Relaxed structures: amorphous Ti86Si14 oxide

A learned potential made each cell by melting and quenching, and DFT then relaxed it at 0 K.

A cell of the glass, with its volume free (O68Si5Ti29), relaxed in r2SCAN+rVV10:
102
Lattice="10.4847 0 0 0 10.4847 0 0 0 10.4847" pbc="T T T"
O 8.818 3.475 0.071
O 4.539 1.082 0.241
Ti 10.174 9.231 0.214
O 3.204 9.418 0.631
O 7.042 1.39 0.673
Ti 5.887 6.547 0.7
Ti 8.906 1.522 0.822
O 7.35 5.235 0.805
O 1.001 7.995 0.838
O 10.385 5.179 1.025
O 3.493 3.637 1.244
Ti 2.92 7.775 1.221
O 9.197 7.824 1.508
O 9.046 10.21 1.499
O 6.364 9.666 1.628
Ti 5.625 0.737 1.842
O 10.388 2.186 1.753
Ti 8.7 4.469 1.762
O 4.649 7.654 2.017
Ti 0.107 6.769 2.099
O 2.047 6.363 2.335
O 7.027 7.082 2.349
O 5.225 5.295 2.376
Si 4.412 3.905 2.55
Ti 7.845 8.86 2.483
O 1.825 0.736 2.648
O 5.462 2.665 2.715
O 8.143 2.959 2.662
Si 0.585 1.679 3.124
O 2.536 8.711 3.109
O 9.391 5.382 3.272
O 4.324 0.169 3.396
Ti 5.516 6.949 3.446
O 6.816 0.766 3.562
Si 2.734 10.263 3.588
O 3.538 3.948 3.9
O 0.258 7.293 3.936
Ti 6.999 2.582 3.999
O 1.112 2.941 3.971
O 6.267 8.74 3.992
O 10.019 0.877 4.086
Ti 2.113 7.075 4.09
O 8.688 8.893 4.154
O 3.911 6.607 4.494
O 6.759 4.355 4.63
Si 2.184 3.823 4.769
O 1.508 5.312 4.92
Ti 5.604 0.038 4.952
O 2.253 0.037 5.107
Ti 9.999 5.72 5.051
Ti 7.482 8.283 5.436
O 6.019 6.911 5.466
Ti 9.152 0.346 5.577
O 5.306 1.812 5.552
O 8.093 2.143 5.581
O 2.339 8.068 5.692
O 8.451 6.56 5.75
O 9.782 4.16 5.913
O 7.336 10.141 5.902
O 4.716 9.28 5.991
Ti 6.703 5.252 6.133
O 2.644 3.142 6.175
Ti 4.131 7.524 6.178
O 10.223 9.476 6.293
Ti 1.527 9.602 6.588
Ti 4.346 2.862 6.778
O 5.122 4.528 6.815
O 0.144 6.673 6.935
Ti 8.935 2.961 7.024
O 9.911 1.353 7.079
O 2.934 6.227 7.279
O 7.696 4.526 7.489
O 7.478 8.046 7.469
O 1.914 0.471 7.801
Si 1.518 6.831 7.837
O 5.039 7.292 7.784
Ti 9.044 7.224 7.956
O 1.752 8.402 8.104
O 4.643 1.864 8.29
O 7.581 2.448 8.528
O 0.034 3.255 8.584
Ti 5.966 8.78 8.675
Ti 0.611 1.379 8.812
Ti 4.198 5.828 8.774
O 4.316 9.597 8.78
O 6.871 10.343 8.768
O 3.496 4.162 8.875
O 8.957 5.76 9.128
O 1.201 5.924 9.165
O 9.556 8.41 9.176
Ti 6.271 1.45 9.322
O 5.939 5.611 9.402
Ti 7.252 4.2 9.499
Ti 3.035 0.011 9.684
O 9.517 0.919 9.747
Ti 10.379 4.759 9.675
O 2.222 1.93 9.785
O 1.087 10.243 10.024
Ti 3.795 2.873 10.114
O 5.795 3.284 10.09
O 6.411 7.974 10.235
O 3.847 6.653 10.386

A cell of the glass, with its volume free (O66Si4Ti29), relaxed in r2SCAN+rVV10:
99
Lattice="10.2677 0 0 0 10.2677 0 0 0 10.2677" pbc="T T T"
O 9.196 3.008 0.004
O 7.941 0.689 0.063
O 1.308 5.745 0.266
O 5.537 9.776 0.29
Si 0.323 2.319 0.446
Ti 2.563 7.133 0.546
O 6.561 2.903 0.58
O 3.801 4.155 0.758
O 2.247 10.073 1.028
Ti 4.048 0.311 1.097
Si 5.756 6.711 1.238
Ti 7.306 9.505 1.275
O 0.987 3.49 1.395
O 4.225 7.212 1.369
O 8.782 6.258 1.596
O 1.024 7.71 1.553
O 0.047 1.255 1.653
Ti 0.533 9.504 1.685
Ti 0.274 5.748 1.755
O 4.283 1.932 1.924
Ti 5.706 3.552 2.05
O 5.986 5.313 2.023
O 6.665 7.817 2.092
Ti 2.675 3.856 2.24
O 8.918 9.008 2.289
O 6.805 0.374 2.639
O 1.978 5.366 2.807
O 4.11 9.964 2.948
O 9.588 4.171 3.11
Ti 8.345 7.172 3.127
Ti 0.174 2.526 3.259
O 6.936 3.126 3.274
O 2.067 2.355 3.394
O 4.141 3.787 3.509
O 0.785 9.782 3.473
O 10.132 6.675 3.583
O 2.745 7.737 3.554
O 9.044 1.367 3.732
Ti 3.753 1.394 3.813
Ti 7.047 1.478 4.047
Ti 9.485 9.88 4.398
Ti 1.512 6.96 4.539
Ti 3.933 8.806 4.503
O 7.68 5.889 4.584
O 4.908 6.253 4.596
O 5.292 1.57 4.651
O 8.229 8.489 4.69
Ti 9.086 4.561 4.925
O 3.033 0.133 5.067
O 0.189 3.127 5.122
Ti 3.97 4.755 5.1
O 5.623 8.98 5.209
O 2.208 5.403 5.335
O 0.428 8.221 5.533
O 7.832 0.562 5.622
O 0.201 0.554 5.748
O 5.591 4.133 5.816
O 8.093 3.295 5.921
Ti 6.218 6.021 5.918
O 2.86 8.088 5.987
O 10.05 5.627 6.131
Ti 7.141 9.163 6.182
Ti 1.619 9.689 6.233
O 2.959 3.279 6.325
Ti 9.476 2.105 6.573
O 4.378 6.067 6.948
Ti 1.453 4.455 6.974
O 6.693 7.433 7.02
Ti 10.245 7.184 7.327
O 4.963 1.504 7.394
O 8.804 8.52 7.447
O 2.274 0.698 7.512
O 0.157 3.347 7.546
Ti 6.35 3.562 7.465
O 7.017 5.178 7.646
O 1.626 6.309 7.68
Ti 3.368 2.198 7.825
Ti 3.39 7.269 7.766
O 1.045 8.9 7.822
O 4.491 8.821 7.923
O 9.461 0.951 8.003
O 6.925 9.992 7.957
O 7.433 2.465 8.427
O 4.865 3.726 8.631
O 9.248 6.378 8.641
Ti 5.227 10.243 8.606
O 2.433 3.873 8.659
Ti 7.548 7.006 8.734
Ti 8.792 9.804 8.845
Ti 1.736 10.128 9.255
Si 3.703 4.537 9.441
O 3.638 6.14 9.369
O 3.725 0.915 9.539
O 2.633 8.382 9.538
O 1.268 1.678 9.62
Si 7.774 2.293 9.997
O 6.294 6.475 9.988
O 7.861 8.455 9.952
O 0.046 9.61 10.021

A cell of the glass, with its volume free (O68Si5Ti29), relaxed in r2SCAN+rVV10:
102
Lattice="10.7953 0 0 0 10.7953 0 0 0 10.7953" pbc="T T T"
O 9.425 9.181 0.13
O 6.929 9.613 0.1
Ti 8.834 4.853 0.161
O 8.169 6.564 0.188
O 5.921 1.654 0.277
O 0.266 0.327 0.39
O 1.899 3.367 0.488
O 9.924 3.119 0.729
O 1.722 8.475 0.797
Ti 8.074 8.165 0.894
O 8.498 0.677 1.062
O 7.469 3.761 1.115
O 4.768 9.996 1.323
Ti 5.472 3.199 1.375
Si 5.156 6.605 1.39
Ti 6.505 0.081 1.482
Ti 1.082 9.988 1.558
Ti 8.616 2.421 1.744
Ti 0.607 4.084 1.671
O 6.329 7.634 1.741
O 3.695 7.25 1.902
O 5.377 5.126 2.046
O 1.601 5.556 2.229
O 2.436 0.21 2.339
O 9.682 5.022 2.318
O 4.153 2.734 2.535
O 6.698 1.752 2.555
O 8.617 7.899 2.661
O 1.084 2.868 2.88
O 10.69 9.676 2.912
O 7.061 9.979 2.909
Ti 3.97 9.554 2.986
Ti 2.626 1.914 3.167
Ti 2.427 6.665 3.327
O 9.022 2.269 3.529
Ti 9.164 6.285 3.482
O 2.288 8.718 3.573
Ti 6.864 8.249 3.691
O 7.027 6.223 3.864
O 0.076 7.124 3.878
O 5.019 8.366 3.867
O 4.55 0.125 4.058
Ti 5.69 5.08 4.128
O 3.81 5.605 4.127
Ti 7.42 1.919 4.246
O 6.54 3.481 4.444
Ti 0.604 8.983 4.407
O 2.67 1.828 4.907
O 9.205 5.875 5.22
O 2.031 6.725 5.154
O 0.513 4.397 5.339
O 7.536 8.352 5.335
O 0.596 10.594 5.321
O 7.017 0.717 5.587
Ti 0.146 6.204 5.734
Ti 5.211 0.195 5.753
O 5.252 5.024 5.969
Ti 3.323 5.691 6.114
O 10.722 8.144 6.238
O 4.931 2.091 6.259
O 5.427 9.269 6.395
O 9.476 1.245 6.627
O 2.907 3.841 6.631
Si 0.16 0.581 6.677
Ti 3.132 1.807 6.752
O 7.819 4.072 6.816
O 3.61 0.064 6.851
Ti 6.054 3.551 6.877
Ti 1.071 3.845 6.927
O 1.15 1.85 7.023
O 4.093 6.997 7.091
Ti 7.067 8.3 7.146
O 2.225 8.767 7.134
O 1.584 5.793 7.212
O 10.096 5.372 7.581
Si 0.683 8.71 7.591
Ti 3.973 8.731 7.567
O 7.76 6.668 7.661
O 8.012 9.698 7.695
Ti 8.167 0.706 7.803
Si 8.458 5.211 7.77
O 0.22 10.248 7.868
O 6.713 1.776 8.149
O 5.402 3.86 8.441
O 5.776 8.448 8.622
O 3.382 2.24 8.778
O 1.122 3.911 8.841
O 0.459 7.705 8.845
Ti 0.632 5.863 9.06
O 4.973 0.154 9.272
O 8.346 4.557 9.278
O 9.068 0.714 9.371
Ti 5.225 2.095 9.363
O 3.437 8.712 9.524
Ti 2.723 3.769 9.825
O 2.404 5.82 9.898
Ti 5.23 9.423 10.053
O 10.614 5.444 10.623
O 4.792 6.781 10.624
O 4.499 3.579 10.689
Ti 2.968 7.39 10.711
Si 9.532 10.793 10.736

A cell of the glass, with its volume free (O66Si4Ti29), relaxed in r2SCAN+rVV10:
99
Lattice="10.5072 0 0 0 10.5072 0 0 0 10.5072" pbc="T T T"
Ti 5.091 0.538 0.118
Ti 9.515 6.664 0.091
Ti 6.947 5.516 0.243
O 3.705 4.257 0.403
O 8.939 4.788 0.408
O 5.227 6.364 0.531
Ti 1.616 8.156 0.523
O 5.233 9.117 0.473
O 9.928 0.047 0.63
O 5.342 2.405 0.605
O 7.897 7.155 0.865
O 6.902 0.374 0.955
Ti 7.255 9.205 1.07
O 9.487 2.448 1.178
Ti 3.487 5.737 1.405
O 0.215 6.771 1.526
O 3.359 7.709 1.541
O 6.912 4.309 1.738
O 1.252 9.239 1.976
O 3.917 0.27 2.116
O 1.481 1.379 2.177
Ti 8.696 3.628 2.271
Ti 0.183 0.123 2.359
Ti 4.399 8.994 2.41
O 8.651 9.253 2.433
Ti 5.446 3.385 2.623
O 2.053 5.429 2.702
O 6.215 8.676 2.729
Si 2.938 1.378 2.876
O 3.518 2.916 2.89
O 4.468 5.17 2.916
Si 0.503 5.92 2.906
O 9.907 4.75 3.006
O 5.698 1.773 3.299
O 8.299 2.475 3.603
Ti 7.761 8.804 3.92
O 3.682 8.613 4.017
O 10.381 0.318 4.171
Ti 3.137 4.483 4.202
O 0.4 6.811 4.233
O 8.007 6.827 4.226
O 6.261 4.035 4.267
O 2.787 0.959 4.44
O 7.385 10.462 4.548
Ti 6.984 1.705 4.62
O 1.469 3.868 4.597
O 9.357 8.718 5.123
Ti 6.651 5.549 5.194
O 5.754 7.262 5.17
Ti 9.465 6.778 5.402
Ti 4.057 7.583 5.442
O 3.353 5.863 5.457
Si 10.22 10.049 5.583
O 3.852 3.387 5.692
O 5.119 0.866 5.937
Ti 3.36 1.607 6.001
O 9.894 2.782 6.081
O 8.192 5.258 6.103
O 1.183 9.656 6.178
Ti 0.867 3.768 6.26
O 7.261 2.158 6.426
O 10.502 5.474 6.524
O 5.689 5.142 6.741
O 9.425 0.226 6.833
O 3.942 8.73 6.901
O 6.802 9.297 6.943
O 1.823 2.207 6.983
Ti 8.799 1.985 7.243
O 8.933 7.421 7.205
Ti 4.092 4.662 7.313
Ti 5.237 10.195 7.287
O 2.112 4.606 7.545
O 3.312 0.43 7.617
O 1.616 7.531 7.575
Ti 2.154 9.291 7.664
Ti 9.029 5.458 7.83
Ti 7.505 8.165 8.164
O 8.858 3.697 8.352
O 3.799 6.129 8.487
O 4.093 3.122 8.557
Ti 1.773 6.068 8.566
O 1.065 0.023 8.781
O 5.756 7.854 8.76
O 5.633 0.433 8.931
Ti 2.207 1.599 8.867
O 9.101 1.439 9.144
O 10.464 5.729 9.124
O 7.897 6.305 9.106
Ti 9.783 10.219 9.477
O 0.951 2.817 9.601
O 6.108 4.367 9.603
O 2.845 8.728 9.633
O 8.121 9.206 9.557
Ti 4.392 7.561 9.808
Ti 9.737 3.074 9.982
Si 4.802 3.476 9.993
O 0.059 8.227 9.995
O 3.309 1.091 10.162
O 2.236 6.364 10.448
